Relaxed surfaces of BaCuPt2 (R-3m)

Miller indices refer to the conventional cell with roughly a = 4.5 Å, c = 16.2 Å. A slab's termination, or an adsorbate's site, needn't be the most stable one. Unless it was free, the lattice is the bulk crystal's, which may come from another functional.

A (0001) slab (6 Ba, 6 Cu and 12 Pt atoms), relaxed in r2SCAN:
24
Lattice="4.4739 0 0 0 7.7491 0 0 0 32.1487" pbc="T T F"
Ba 0 0.034 8.297
Pt 2.237 6.433 10.27
Pt 0 2.544 10.405
Cu 0 5.128 10.516
Pt 2.237 3.842 10.567
Cu 2.237 1.259 10.738
Pt 0 7.702 11.117
Ba 0 2.605 13.344
Ba 2.237 6.394 13.321
Pt 2.237 1.288 15.825
Pt 0 5.164 15.803
Cu 0 0 16.074
Cu 2.237 3.875 16.074
Pt 0 2.585 16.346
Pt 2.237 6.461 16.324
Ba 2.237 1.355 18.828
Ba 0 5.144 18.804
Pt 0 0.047 21.032
Cu 2.237 6.49 21.411
Cu 0 2.621 21.632
Pt 2.237 3.907 21.582
Pt 0 5.205 21.744
Pt 2.237 1.317 21.879
Ba 0 7.715 23.851

A (0001) slab (3 Ba, 3 Cu and 6 Pt atoms), relaxed in r2SCAN with the first 4 atoms held:
12
Lattice="4.4739 0 0 -2.237 3.8746 0 0 0 29.6996" pbc="T T F"
Pt 0 2.583 13.35
Cu 2.237 1.292 13.625
Pt 0 0 13.901
Ba 0 2.583 16.35
Pt 0 0 8.018
Cu 0 2.583 8.112
Pt 2.237 1.292 8.257
Ba 0 0 10.883
Pt 2.237 1.292 18.627
Cu 0 0 19.058
Pt 0 2.583 19.492
Ba 2.237 1.292 21.492

A (10-17) slab (14 Ba, 14 Cu and 28 Pt atoms), relaxed in r2SCAN with the first 22 atoms held:
56
Lattice="8.9479 0 0 -2.237 10.5561 0 0 0 29.8016" pbc="T T F"
Pt 2.237 1.769 12.47
Pt 6.711 1.769 12.47
Cu 0 3.018 12.901
Cu 4.474 3.018 12.901
Pt 2.237 4.266 13.331
Pt 6.711 4.266 13.331
Ba 2.237 9.955 13.901
Ba 6.711 9.955 13.901
Pt 0 5.088 14.47
Pt 4.474 5.088 14.47
Cu 2.237 6.336 14.901
Cu 6.711 6.336 14.901
Pt 0 7.585 15.331
Pt 4.474 7.585 15.331
Ba 2.237 2.717 15.901
Ba 6.711 2.717 15.901
Pt 2.237 8.406 16.47
Pt 6.711 8.406 16.47
Cu 0 9.654 16.901
Cu 4.474 9.654 16.901
Pt 0 0.347 17.332
Pt 4.474 0.347 17.332
Ba 6.715 9.354 7.599
Pt 0.008 5.52 9.009
Pt 4.464 5.529 9.027
Cu 2.235 6.874 9.078
Cu 6.712 6.736 9.314
Pt -0.005 8.154 9.395
Pt 4.48 8.162 9.394
Ba 2.254 3.426 9.869
Ba 6.693 3.403 9.867
Pt 2.236 9.241 10.098
Pt 6.712 9.102 10.456
Cu 0.006 10.308 10.839
Cu 4.469 10.31 10.839
Pt 4.473 0.937 11.364
Pt 0.001 0.972 11.355
Ba 0.049 6.629 11.929
Ba 4.419 6.645 11.937
Ba -0.049 6.043 17.872
Ba 4.529 6.027 17.864
Pt 2.236 1.144 18.446
Pt 6.712 1.179 18.438
Cu -0.006 2.364 18.963
Cu 4.479 2.362 18.963
Pt 2.236 3.57 19.345
Pt 6.712 3.431 19.704
Ba 6.694 9.246 19.932
Ba 2.255 9.269 19.934
Pt 0.005 4.518 20.406
Pt 4.468 4.51 20.408
Cu 2.235 5.936 20.487
Cu 6.712 5.798 20.724
Pt 4.484 7.144 20.775
Pt -0.008 7.152 20.792
Ba 2.232 3.318 22.203

A (0001) slab (12 Ba, 12 Cu and 24 Pt atoms), relaxed in r2SCAN:
48
Lattice="7.7491 0 0 0 8.9479 0 0 0 32.1487" pbc="T T F"
Ba 0.216 4.483 8.212
Ba 4.916 0.011 8.282
Pt 6.404 2.239 10.317
Pt 6.404 6.736 10.318
Pt 2.524 0.013 10.413
Pt 2.551 4.487 10.371
Cu 5.121 4.487 10.492
Pt 7.691 0.013 10.583
Cu 1.245 2.245 10.609
Pt 3.828 2.247 10.6
Cu 1.245 6.73 10.608
Pt 3.828 6.728 10.601
Pt 7.686 4.488 10.985
Cu 5.127 0.014 11.067
Ba 6.425 2.273 13.34
Ba 2.599 4.49 13.335
Ba 6.426 6.705 13.34
Ba 2.481 0.015 13.364
Pt 5.131 0.011 15.716
Pt 1.26 2.247 15.738
Pt 5.136 4.485 15.74
Pt 1.26 6.723 15.737
Cu 7.718 0.011 16.039
Cu 3.843 2.246 16.04
Cu 7.718 4.485 16.041
Cu 3.843 6.723 16.04
Pt 6.427 2.246 16.343
Pt 2.551 4.484 16.341
Pt 6.427 6.723 16.343
Pt 2.556 0.01 16.361
Ba 5.206 0.01 18.714
Ba 1.262 2.269 18.74
Ba 5.088 4.484 18.747
Ba 1.263 6.701 18.74
Cu 2.567 0.014 21.013
Pt 0.008 4.488 21.095
Pt 0.004 0.014 21.495
Pt 3.866 2.247 21.48
Cu 6.45 2.245 21.471
Pt 3.867 6.728 21.48
Cu 6.45 6.73 21.471
Cu 2.573 4.487 21.589
Pt 5.171 0.014 21.665
Pt 5.144 4.488 21.71
Pt 1.29 2.239 21.763
Pt 1.29 6.737 21.763
Ba 2.782 0.012 23.798
Ba 7.481 4.485 23.868

A (10-14) slab (6 Ba, 6 Cu and 12 Pt atoms), relaxed in r2SCAN:
24
Lattice="4.4739 0 0 0 7.5091 0 0 0 31.3546" pbc="T T F"
Pt 0 1.925 8.339
Ba 2.237 7.185 8.412
Cu 2.237 3.156 8.799
Pt 0 4.371 9.418
Pt 2.237 5.039 10.543
Ba 0 2.149 11.416
Cu 0 6.015 11.396
Pt 2.237 7.024 12.222
Pt 0 7.504 13.525
Cu 2.237 1.066 14.302
Ba 2.237 4.843 14.256
Pt 0 2.162 15.022
Pt 2.237 2.682 16.333
Ba 0 0.001 17.099
Cu 0 3.778 17.052
Pt 2.237 4.849 17.83
Pt 0 5.328 19.133
Ba 2.237 2.695 19.939
Cu 2.237 6.338 19.959
Pt 0 7.313 20.811
Pt 2.237 0.472 21.937
Cu 0 1.688 22.556
Ba 0 5.168 22.942
Pt 2.237 2.918 23.015

A (01-18) slab (14 Ba, 14 Cu and 28 Pt atoms), relaxed in r2SCAN:
56
Lattice="8.9479 0 0 0 11.6812 0 0 0 28.453" pbc="T T F"
Ba 6.811 1.805 7.601
Cu 4.493 5.875 8.426
Pt 2.276 4.875 8.905
Pt 4.497 3.42 9.01
Pt 0.009 3.637 9.04
Pt 6.707 4.906 9.007
Cu 2.238 2.378 9.651
Ba 2.259 8.022 9.743
Ba 6.723 7.971 9.797
Pt 8.946 1.343 10.321
Cu 6.696 2.631 10.273
Pt 4.469 1.234 10.35
Pt 2.22 0.05 10.718
Pt 6.72 0.069 10.749
Cu 4.473 10.617 11.434
Cu 8.943 10.675 11.45
Ba 4.403 4.808 11.611
Ba 0.077 4.805 11.661
Pt 2.23 9.626 12.267
Pt 6.715 9.628 12.275
Pt 0.003 8.227 12.394
Pt 4.472 8.201 12.364
Ba 2.239 1.43 13.324
Cu 2.239 7.227 13.292
Cu 6.709 7.229 13.299
Ba 6.714 1.388 13.432
Pt 2.241 4.774 14.229
Pt 6.708 4.784 14.233
Pt 4.477 6.27 14.22
Pt 8.943 6.28 14.224
Ba 4.471 9.666 15.021
Ba 8.946 9.624 15.129
Cu 4.476 3.826 15.154
Cu 8.946 3.827 15.161
Pt 2.234 2.827 16.059
Pt 6.713 2.853 16.088
Pt 0.007 1.428 16.186
Pt 4.469 1.426 16.178
Ba 2.16 6.249 16.792
Ba 6.782 6.247 16.842
Cu 2.242 0.379 17.003
Cu 6.712 0.437 17.019
Pt 0.017 11.004 17.735
Pt 4.465 10.985 17.704
Pt 2.239 9.712 18.132
Pt 6.715 9.82 18.103
Cu 4.489 8.423 18.18
Ba 8.926 3.032 18.71
Ba 4.462 3.083 18.656
Cu -0.001 8.677 18.802
Pt 4.478 6.148 19.446
Pt 2.228 7.417 19.413
Pt 6.687 7.634 19.443
Pt 8.909 6.179 19.548
Cu 6.692 5.179 20.027
Ba 4.373 9.249 20.852
